Relaxed structures from a DFT study of HfCp(NMe2)3 adsorbed on amorphous HfO2 with 6.7 OH per nm²

They can include metastable forms and reference structures, such as a clean host or a free molecule. Learned potentials proposed many of the starting structures, and made any amorphous part.

A slab (C11H37Hf29N3O63), relaxed in r2SCAN+rVV10 with the first 49 atoms held:
143
Lattice="11.0452 0 0 -0.3012 10.8186 0 0 0 37" pbc="T T F"
H 3.936 6.808 5
O 4.146 7.473 5.655
H 0.503 1.544 6.021
H 2.618 3.776 6.006
O 1.034 0.885 6.479
O 1.971 3.436 6.627
H 6.892 8.544 6.691
O 1.544 9.102 6.869
O 9.528 8.735 7.066
Hf 3.057 7.979 7.209
H 4.377 10.627 7.22
O 2.018 6.307 7.3
O 4.565 9.685 7.311
O 6.901 8.257 7.61
Hf -0.088 9.996 7.559
O 10.165 4.413 7.75
Hf 2.333 1.742 7.914
O 4.261 1.958 7.916
Hf 1.026 4.792 7.981
H 6.879 6.044 7.958
O 9.872 0.572 8.287
O 6.962 5.309 8.578
O 7.571 2.533 8.751
Hf 8.725 8.243 8.782
O 1.72 0.124 8.932
Hf 5.617 9.168 9.042
O 1.548 3.061 9.13
Hf 8.717 4.309 9.109
O 3.958 7.954 9.117
Hf 5.618 2.347 9.356
O 9.403 6.454 9.389
O 10.53 9.066 9.431
O 5.564 0.263 9.567
Hf 8.797 1.012 9.78
O 7.66 9.826 9.836
O 0.983 5.385 9.872
O 5.046 4.194 9.951
O 6.887 7.56 9.973
O 9.74 2.813 10.215
Hf 6.206 5.764 10.69
O 1.466 8.172 10.661
Hf 0.733 10.249 10.7
Hf -0.152 6.857 10.828
Hf 0.517 3.438 10.92
O 7.726 4.499 10.956
O 4.279 2.079 11.061
O 6.846 1.814 11.203
Hf 3.387 7.977 11.179
O 5.192 9.052 11.168
O 9.969 0.184 11.264
O 1.006 1.496 11.362
O 4.176 6.137 11.355
Hf 5.15 0.306 11.648
O 10.281 5.045 11.604
O 2.784 10.188 11.575
Hf 7.382 8.698 11.748
Hf 4.037 3.944 11.804
O 9.414 8.11 11.809
O 2.059 4.092 12.149
O 6.776 6.889 12.455
O 6.697 10.469 12.488
Hf 7.437 3.168 12.595
O 5.79 4.363 12.605
O 0.44 9.913 12.736
O 0.405 6.854 12.923
Hf 10.765 1.068 12.999
O -0.051 3.152 13.189
O 8.834 1.767 13.308
O 3.012 8.097 13.254
O 4.466 0.083 13.56
O 3.833 2.748 13.62
Hf 10.257 5.143 13.592
Hf 10.15 8.621 13.754
Hf 2.251 10.088 13.764
O 8.289 4.725 13.854
O 7.907 8.752 13.869
O 6.474 1.919 14.001
H 5.59 5.157 14.018
O 1.533 1.215 14.097
Hf 1.894 3.329 14.069
Hf 7.843 0.19 14.153
O 3.225 5.167 14.312
Hf 7.487 6.675 14.359
Hf 1.923 6.801 14.367
O 9.574 10.531 14.391
O 9.521 6.847 14.621
O 0.774 4.981 14.844
Hf 4.732 1.565 14.941
O 5.766 5.612 14.893
O 0.988 8.623 14.867
O 6.464 0.145 15.735
O 3.101 10.794 15.708
O 2.89 3.086 15.991
H 6.325 3.382 16.107
Hf 4.158 4.968 16.135
O 5.389 3.189 16.227
O 2.877 6.71 16.231
O 7.124 7.429 16.239
H 5.952 10.138 16.186
H 2.774 0.061 16.431
H 7.851 7.853 16.7
H 2.414 2.833 16.787
H 2.852 7.308 16.98
H 6.108 6.579 17.066
H 4.434 8.722 17.239
O 5.381 6.005 17.452
H 1.503 5.67 18.048
H 1.424 3.914 18.113
H 7.421 5.143 18.118
H 3.583 2.604 18.341
N 3.386 4.745 18.324
C 4.231 8.643 18.298
H 2.031 8.198 18.386
C 1.939 4.796 18.532
H 8.503 6.372 18.798
C 3.881 3.493 18.92
C 2.983 8.324 18.888
H 4.975 3.479 18.954
C 7.78 5.576 19.049
H 6.222 9.034 19.209
C 5.175 8.802 19.335
Hf 4.689 6.336 19.433
H 1.687 4.816 19.6
H 8.345 4.803 19.594
H 3.504 3.367 19.938
N 6.687 6.072 19.856
C 3.159 8.293 20.287
C 4.509 8.59 20.567
H 7.843 7.48 20.944
H 2.388 8.118 21.018
C 7.214 6.589 21.106
N 4.208 5.391 21.238
H 5.973 4.25 21.351
H 2.244 6.136 21.495
H 4.953 8.65 21.548
H 7.843 5.843 21.613
H 6.41 6.855 21.793
H 4.527 3.413 21.943
C 5.035 4.39 21.887
C 2.965 5.479 21.978
H 2.483 4.491 22.075
H 5.267 4.678 22.925
H 3.123 5.848 23.006

A slab (C11H37Hf29N3O63), relaxed in r2SCAN+rVV10 with the first 49 atoms held:
143
Lattice="11.0452 0 0 -0.3012 10.8186 0 0 0 37" pbc="T T F"
H 3.936 6.808 5
O 4.146 7.473 5.655
H 0.503 1.544 6.021
H 2.618 3.776 6.006
O 1.034 0.885 6.479
O 1.971 3.436 6.627
H 6.892 8.544 6.691
O 1.544 9.102 6.869
O 9.528 8.735 7.066
Hf 3.057 7.979 7.209
H 4.377 10.627 7.22
O 2.018 6.307 7.3
O 4.565 9.685 7.311
O 6.901 8.257 7.61
Hf -0.088 9.996 7.559
O 10.165 4.413 7.75
Hf 2.333 1.742 7.914
O 4.261 1.958 7.916
Hf 1.026 4.792 7.981
H 6.879 6.044 7.958
O 9.872 0.572 8.287
O 6.962 5.309 8.578
O 7.571 2.533 8.751
Hf 8.725 8.243 8.782
O 1.72 0.124 8.932
Hf 5.617 9.168 9.042
O 1.548 3.061 9.13
Hf 8.717 4.309 9.109
O 3.958 7.954 9.117
Hf 5.618 2.347 9.356
O 9.403 6.454 9.389
O 10.53 9.066 9.431
O 5.564 0.263 9.567
Hf 8.797 1.012 9.78
O 7.66 9.826 9.836
O 0.983 5.385 9.872
O 5.046 4.194 9.951
O 6.887 7.56 9.973
O 9.74 2.813 10.215
Hf 6.206 5.764 10.69
O 1.466 8.172 10.661
Hf 0.733 10.249 10.7
Hf -0.152 6.857 10.828
Hf 0.517 3.438 10.92
O 7.726 4.499 10.956
O 4.279 2.079 11.061
O 6.846 1.814 11.203
Hf 3.387 7.977 11.179
O 5.192 9.052 11.168
O 9.968 0.185 11.26
O 1.005 1.496 11.361
O 4.177 6.14 11.354
O 10.28 5.05 11.603
O 2.782 10.188 11.577
Hf 5.159 0.31 11.652
Hf 4.037 3.948 11.798
O 9.413 8.109 11.821
Hf 7.38 8.686 11.756
O 2.058 4.091 12.139
O 6.78 6.878 12.455
O 6.709 10.464 12.487
Hf 7.437 3.171 12.593
O 5.789 4.365 12.607
O 0.435 9.913 12.732
O 0.422 6.85 12.933
Hf 10.755 1.069 12.994
O -0.054 3.157 13.178
O 8.83 1.772 13.317
O 3.009 8.095 13.265
O 4.475 0.066 13.564
O 3.827 2.741 13.59
Hf 10.272 5.149 13.592
Hf 2.249 10.085 13.747
Hf 10.155 8.621 13.762
O 8.298 4.729 13.853
O 7.887 8.732 13.9
O 6.466 1.914 13.982
H 5.574 5.194 14.004
O 1.512 1.222 14.09
Hf 1.89 3.325 14.05
Hf 7.831 0.193 14.156
O 3.217 5.158 14.291
Hf 7.506 6.658 14.371
Hf 1.935 6.812 14.412
O 9.562 10.528 14.383
O 9.54 6.845 14.624
Hf 4.715 1.577 14.927
O 0.781 4.97 14.857
O 5.752 5.637 14.886
O 0.983 8.64 14.867
O 3.329 0.045 15.687
O 6.443 0.152 15.735
O 2.933 3.028 15.952
H 6.35 3.388 16.033
Hf 4.157 4.958 16.105
O 5.419 3.193 16.184
H 5.921 10.143 16.177
H 2.609 0.25 16.291
O 2.905 6.703 16.263
O 7.263 7.232 16.337
H 2.449 2.792 16.748
H 8.039 7.606 16.759
H 3.058 7.248 17.083
H 3.999 9.52 17.091
H 6.138 6.453 17.156
H 1.492 4.816 17.301
O 5.341 5.955 17.494
H 5.396 8.531 17.551
C 4.503 9.031 17.932
H 1.865 9.073 17.955
C 1.904 4.52 18.271
N 3.378 4.611 18.275
H 3.711 2.489 18.386
H 1.561 3.497 18.485
N 3.61 8.066 18.569
H 4.819 9.818 18.635
H 5.098 3.491 18.762
C 4.013 3.428 18.878
H 7.552 5.592 18.946
C 2.333 8.695 18.876
H 1.447 5.172 19.017
H 7.078 8.219 19.105
H 1.654 7.974 19.329
Hf 4.416 6.336 19.386
H 2.445 9.547 19.564
C 7 6.09 19.729
C 6.736 7.47 19.802
H 3.788 3.31 19.945
H 2.205 4.068 20.772
C 6.348 5.46 20.812
N 2.879 6.07 20.789
H 6.359 4.403 21.038
C 5.943 7.706 20.953
H 3.274 8.086 21.319
H 5.59 8.669 21.291
C 2.141 4.973 21.369
H 1.072 5.213 21.481
C 5.712 6.465 21.581
C 2.71 7.218 21.667
H 1.654 7.522 21.717
H 2.514 4.731 22.379
H 5.145 6.302 22.483
H 3.031 7.004 22.7

A slab (C11H37Hf29N3O63), relaxed in r2SCAN+rVV10 with the first 49 atoms held:
143
Lattice="11.0452 0 0 -0.3012 10.8186 0 0 0 37" pbc="T T F"
H 3.936 6.808 5
O 4.146 7.473 5.655
H 0.503 1.544 6.021
H 2.618 3.776 6.006
O 1.034 0.885 6.479
O 1.971 3.436 6.627
H 6.892 8.544 6.691
O 1.544 9.102 6.869
O 9.528 8.735 7.066
Hf 3.057 7.979 7.209
H 4.377 10.627 7.22
O 2.018 6.307 7.3
O 4.565 9.685 7.311
O 6.901 8.257 7.61
Hf -0.088 9.996 7.559
O 10.165 4.413 7.75
Hf 2.333 1.742 7.914
O 4.261 1.958 7.916
Hf 1.026 4.792 7.981
H 6.879 6.044 7.958
O 9.872 0.572 8.287
O 6.962 5.309 8.578
O 7.571 2.533 8.751
Hf 8.725 8.243 8.782
O 1.72 0.124 8.932
Hf 5.617 9.168 9.042
O 1.548 3.061 9.13
Hf 8.717 4.309 9.109
O 3.958 7.954 9.117
Hf 5.618 2.347 9.356
O 9.403 6.454 9.389
O 10.53 9.066 9.431
O 5.564 0.263 9.567
Hf 8.797 1.012 9.78
O 7.66 9.826 9.836
O 0.983 5.385 9.872
O 5.046 4.194 9.951
O 6.887 7.56 9.973
O 9.74 2.813 10.215
Hf 6.206 5.764 10.69
O 1.466 8.172 10.661
Hf 0.733 10.249 10.7
Hf -0.152 6.857 10.828
Hf 0.517 3.438 10.92
O 7.726 4.499 10.956
O 4.279 2.079 11.061
O 6.846 1.814 11.203
Hf 3.387 7.977 11.179
O 5.192 9.052 11.168
O 9.954 0.166 11.266
O 0.976 1.478 11.337
O 4.17 6.112 11.329
O 2.797 10.181 11.549
Hf 5.149 0.299 11.637
O 10.3 5.035 11.592
Hf 7.382 8.693 11.745
Hf 4.021 4.003 11.767
O 9.405 8.089 11.793
O 2.084 3.87 12.164
O 6.729 6.883 12.466
O 6.691 10.458 12.483
Hf 7.48 3.125 12.608
O 5.771 4.237 12.604
O 0.453 9.904 12.728
O 0.393 6.872 12.915
Hf 10.792 1.063 12.99
O -0.072 3.156 13.246
O 3.017 8.111 13.239
O 8.862 1.73 13.28
O 4.438 0.148 13.537
Hf 10.234 5.155 13.576
O 8.288 4.702 13.792
Hf 10.161 8.592 13.752
O 7.935 8.756 13.838
Hf 2.252 10.091 13.763
H 5.787 4.875 13.905
O 3.197 5.192 14.015
Hf 7.908 0.123 14.137
O 1.578 1.224 14.061
O 6.562 1.859 14.088
Hf 1.864 3.341 14.177
O 3.895 2.853 14.294
Hf 7.422 6.689 14.379
Hf 1.938 6.802 14.376
O 9.626 10.512 14.383
O 9.468 6.837 14.627
O 0.749 5.06 14.827
O 5.875 5.32 14.823
O 0.993 8.622 14.863
Hf 4.929 1.342 15.094
O 3.121 10.687 15.716
O 6.265 10.713 15.728
H 8.947 2.795 15.819
Hf 4.204 4.681 15.811
O 6.693 7.606 15.999
H 6.164 9.791 16.028
O 3.022 6.504 16.141
H 0.739 0.88 16.345
O 2.381 3.583 16.252
H 8.966 5.373 16.495
H 2.533 10.727 16.476
H 10.056 0.989 16.643
O 5.111 2.834 16.598
H 6.112 7.088 16.579
H 1.691 4.053 16.747
C 8.607 3.197 16.764
H 3.245 6.989 16.939
C 11.016 0.828 17.13
C 8.59 4.564 17.103
H 5.856 2.901 17.209
H 0.77 6.871 17.399
O 4.947 5.553 17.479
H 10.717 10.617 17.52
H 10.099 6.619 17.712
H 7.98 1.391 17.919
C 8.085 2.465 17.862
H 5.661 5.141 17.975
C 0.046 6.526 18.149
H 2.328 1.692 18.171
N 0.205 1.793 18.185
C 8.056 4.693 18.409
N 0.326 5.17 18.584
H 2.439 5.455 18.55
C 1.472 1.488 18.833
Hf 10.224 3.473 18.752
C 7.731 3.393 18.877
H 7.941 5.618 18.957
H 0.106 7.225 18.998
H 1.508 0.426 19.123
C 1.636 5.133 19.226
H 1.887 4.127 19.568
H 1.602 2.074 19.746
H 7.319 3.149 19.845
H 1.662 5.796 20.104
H 10.133 1.142 20.701
N 10.332 3.23 20.774
H 10.491 5.273 21.226
C 10.1 1.958 21.426
C 10.308 4.319 21.727
H 9.122 1.924 21.933
H 10.863 1.759 22.193
H 9.341 4.39 22.25
H 0.036 4.19 22.5

A slab (C11H37Hf29N3O63), relaxed in r2SCAN+rVV10 with the first 49 atoms held:
143
Lattice="11.0452 0 0 -0.3012 10.8186 0 0 0 37" pbc="T T F"
H 3.936 6.808 5
O 4.146 7.473 5.655
H 0.503 1.544 6.021
H 2.618 3.776 6.006
O 1.034 0.885 6.479
O 1.971 3.436 6.627
H 6.892 8.544 6.691
O 1.544 9.102 6.869
O 9.528 8.735 7.066
Hf 3.057 7.979 7.209
H 4.377 10.627 7.22
O 2.018 6.307 7.3
O 4.565 9.685 7.311
O 6.901 8.257 7.61
Hf -0.088 9.996 7.559
O 10.165 4.413 7.75
Hf 2.333 1.742 7.914
O 4.261 1.958 7.916
Hf 1.026 4.792 7.981
H 6.879 6.044 7.958
O 9.872 0.572 8.287
O 6.962 5.309 8.578
O 7.571 2.533 8.751
Hf 8.725 8.243 8.782
O 1.72 0.124 8.932
Hf 5.617 9.168 9.042
O 1.548 3.061 9.13
Hf 8.717 4.309 9.109
O 3.958 7.954 9.117
Hf 5.618 2.347 9.356
O 9.403 6.454 9.389
O 10.53 9.066 9.431
O 5.564 0.263 9.567
Hf 8.797 1.012 9.78
O 7.66 9.826 9.836
O 0.983 5.385 9.872
O 5.046 4.194 9.951
O 6.887 7.56 9.973
O 9.74 2.813 10.215
Hf 6.206 5.764 10.69
O 1.466 8.172 10.661
Hf 0.733 10.249 10.7
Hf -0.152 6.857 10.828
Hf 0.517 3.438 10.92
O 7.726 4.499 10.956
O 4.279 2.079 11.061
O 6.846 1.814 11.203
Hf 3.387 7.977 11.179
O 5.192 9.052 11.168
O 9.97 0.163 11.259
O 0.992 1.484 11.348
O 4.174 6.119 11.338
O 2.794 10.183 11.549
Hf 5.144 0.298 11.643
O 10.296 5.043 11.599
Hf 7.387 8.702 11.743
Hf 4.029 3.979 11.801
O 9.416 8.094 11.807
O 2.072 3.93 12.14
O 6.748 6.897 12.463
O 6.696 10.465 12.488
Hf 7.495 3.135 12.588
O 5.807 4.292 12.575
O 0.462 9.91 12.738
O 0.407 6.873 12.925
Hf 10.795 1.062 12.99
O 8.872 1.733 13.246
O -0.069 3.16 13.224
O 3.026 8.12 13.252
O 4.448 0.14 13.533
Hf 10.247 5.162 13.584
O 8.293 4.732 13.802
H 5.781 4.951 13.816
Hf 10.173 8.609 13.759
O 7.935 8.765 13.846
Hf 2.277 10.106 13.763
O 3.898 2.873 14.048
O 3.208 5.211 14.011
Hf 7.907 0.157 14.135
O 1.57 1.232 14.079
O 6.589 1.91 14.084
Hf 1.865 3.324 14.122
Hf 7.457 6.694 14.364
Hf 1.947 6.809 14.381
O 9.623 10.527 14.395
O 9.488 6.848 14.642
O 0.761 5.057 14.83
O 5.86 5.383 14.756
O 1.004 8.62 14.879
Hf 4.928 1.436 15.088
Hf 4.24 4.619 15.731
O 3.123 10.755 15.719
O 6.245 10.779 15.725
H 6.082 9.871 16.021
H 7.682 4.012 16.061
O 6.776 7.5 16.091
O 2.369 3.589 16.206
O 3.009 6.428 16.199
H 2.781 0.076 16.421
O 4.973 2.872 16.464
H 1.68 4.206 16.487
H 5.67 6.315 16.958
H 3.176 6.993 16.955
H 7.162 7.434 16.981
C 8.104 4.031 17.055
H 9.209 5.96 17.12
O 5.296 5.52 17.411
C 8.89 5.057 17.624
H 7.355 2.125 17.884
C 7.923 3.031 18.035
H 4.985 3.228 18.074
H 5.73 8.687 18.218
H 8.204 8.829 18.375
N 7.025 7.153 18.92
H 9.118 7.411 18.913
C 9.194 4.69 18.961
H 3.611 4.954 19.031
Hf 6.74 5.079 18.965
N 5.038 3.399 19.107
H 4.929 7.379 19.104
C 5.837 7.986 19.061
C 8.206 7.982 19.08
H 4.395 1.386 19.167
C 8.602 3.429 19.211
H 2.917 3.34 19.264
H 6.116 1.615 19.521
C 3.756 3.994 19.525
C 5.122 2.037 19.665
H 9.774 5.264 19.668
H 5.87 8.591 19.979
H 8.658 2.881 20.139
H 8.262 8.415 20.091
H 3.768 4.155 20.604
H 4.897 2.049 20.73
N 6.546 5.171 21.031
H 6.641 3.078 21.298
H 6.662 7.253 21.316
C 6.544 3.994 21.876
C 6.616 6.334 21.891
H 5.624 3.914 22.48
H 7.505 6.297 22.542
H 7.384 4.02 22.589
H 5.743 6.393 22.56

A slab (C11H37Hf29N3O63), relaxed in r2SCAN+rVV10 with the first 49 atoms held:
143
Lattice="11.0452 0 0 -0.3012 10.8186 0 0 0 37" pbc="T T F"
H 3.936 6.808 5
O 4.146 7.473 5.655
H 0.503 1.544 6.021
H 2.618 3.776 6.006
O 1.034 0.885 6.479
O 1.971 3.436 6.627
H 6.892 8.544 6.691
O 1.544 9.102 6.869
O 9.528 8.735 7.066
Hf 3.057 7.979 7.209
H 4.377 10.627 7.22
O 2.018 6.307 7.3
O 4.565 9.685 7.311
O 6.901 8.257 7.61
Hf -0.088 9.996 7.559
O 10.165 4.413 7.75
Hf 2.333 1.742 7.914
O 4.261 1.958 7.916
Hf 1.026 4.792 7.981
H 6.879 6.044 7.958
O 9.872 0.572 8.287
O 6.962 5.309 8.578
O 7.571 2.533 8.751
Hf 8.725 8.243 8.782
O 1.72 0.124 8.932
Hf 5.617 9.168 9.042
O 1.548 3.061 9.13
Hf 8.717 4.309 9.109
O 3.958 7.954 9.117
Hf 5.618 2.347 9.356
O 9.403 6.454 9.389
O 10.53 9.066 9.431
O 5.564 0.263 9.567
Hf 8.797 1.012 9.78
O 7.66 9.826 9.836
O 0.983 5.385 9.872
O 5.046 4.194 9.951
O 6.887 7.56 9.973
O 9.74 2.813 10.215
Hf 6.206 5.764 10.69
O 1.466 8.172 10.661
Hf 0.733 10.249 10.7
Hf -0.152 6.857 10.828
Hf 0.517 3.438 10.92
O 7.726 4.499 10.956
O 4.279 2.079 11.061
O 6.846 1.814 11.203
Hf 3.387 7.977 11.179
O 5.192 9.052 11.168
O 9.966 0.155 11.257
O 0.986 1.478 11.341
O 4.178 6.113 11.334
O 2.798 10.172 11.546
Hf 5.144 0.299 11.644
O 10.294 5.039 11.595
Hf 7.389 8.706 11.74
Hf 4.034 3.998 11.783
O 9.415 8.09 11.793
O 2.088 3.887 12.146
O 6.745 6.887 12.469
O 6.691 10.462 12.486
Hf 7.48 3.125 12.605
O 5.782 4.267 12.624
O 0.461 9.901 12.734
O 0.405 6.866 12.919
Hf 10.788 1.056 12.984
O 8.864 1.726 13.231
O -0.075 3.153 13.219
O 3.029 8.107 13.244
O 4.417 0.177 13.528
Hf 10.227 5.157 13.578
O 8.282 4.7 13.813
Hf 10.173 8.599 13.754
O 7.955 8.768 13.827
Hf 2.268 10.091 13.763
H 5.812 4.888 13.941
O 3.218 5.181 14.011
Hf 7.916 0.14 14.136
O 1.567 1.22 14.071
O 6.58 1.886 14.109
Hf 1.852 3.306 14.13
O 3.895 2.847 14.246
Hf 7.423 6.711 14.362
Hf 1.952 6.788 14.368
O 9.634 10.524 14.393
O 9.458 6.845 14.613
O 0.749 5.051 14.815
O 5.894 5.308 14.881
O 1.008 8.596 14.872
Hf 4.955 1.336 15.142
O 6.218 10.652 15.648
H 9.003 2.816 15.683
O 3.125 10.673 15.716
Hf 4.194 4.53 15.759
O 6.565 7.739 15.878
H 6.134 9.711 15.907
O 2.311 3.572 16.206
H 7.071 3.907 16.202
O 3.041 6.411 16.175
H 5.924 7.252 16.405
H 1.636 4.17 16.55
H 2.544 10.686 16.482
O 5.053 2.755 16.59
H 9.221 5.074 16.593
H 8.015 1.678 16.675
C 8.55 2.63 16.666
N 7.63 3.717 17.031
H 2.972 6.885 17.006
C 8.405 4.928 17.314
H 7.754 5.802 17.286
H 9.345 2.564 17.406
O 5.018 5.056 17.603
H 2.689 1.891 17.82
H 4.809 5.784 18.189
H 8.83 4.862 18.316
H 5.511 10.733 18.281
H 7.231 10.398 18.371
Hf 5.667 3.107 18.648
C 3.169 2.165 18.745
C 6.705 0.105 18.875
H 2.672 4.329 18.884
H 6.568 6.348 18.884
H 9.068 1.125 19.037
N 6.986 1.52 18.989
C 3.172 3.466 19.295
H 4.105 0.284 19.453
C 3.93 1.339 19.586
C 8.293 1.676 19.593
H 8.585 2.725 19.64
N 6.622 4.495 19.904
C 6.671 5.937 19.888
H 6.271 10.439 19.86
H 7.629 6.313 20.28
C 3.924 3.435 20.492
H 5.886 6.386 20.528
H 8.315 1.276 20.621
C 4.402 2.12 20.667
H 4.103 4.27 21.152
C 6.934 4.061 21.254
H 6.887 2.978 21.35
H 5.007 1.763 21.485
H 7.95 4.369 21.544
H 6.245 4.496 21.999
